Relaxed crystal structures

SrCaP (R3m), relaxed in PBEsol:
{"group": "R3m", "cell": {"a": 4.275, "c": 20.981}, "sites": [["P", "3a", 0, 0, 0], ["Ca", "3a", 0, 0, 0.2683], ["Sr", "3a", 0, 0, 0.7448]]}

SrNiP (P-6m2), relaxed in r2SCAN:
{"group": "P-6m2", "cell": {"a": 3.901, "c": 4.514}, "sites": [["Sr", "1a", 0, 0, 0], ["Ni", "1d", "1/3", "2/3", 0.5], ["P", "1f", "2/3", "1/3", 0.5]]}

SrNi2P2 (I4/mmm), relaxed in PBEsol:
{"group": "I4/mmm", "cell": {"a": 3.968, "c": 9.528}, "sites": [["Sr", "2a", 0, 0, 0], ["Ni", "4d", 0, 0.5, 0.25], ["P", "4e", 0, 0, 0.3666]]}

SrRhP (P-6m2), relaxed in PBEsol:
{"group": "P-6m2", "cell": {"a": 3.988, "c": 4.564}, "sites": [["Sr", "1a", 0, 0, 0], ["Rh", "1d", "1/3", "2/3", 0.5], ["P", "1f", "2/3", "1/3", 0.5]]}
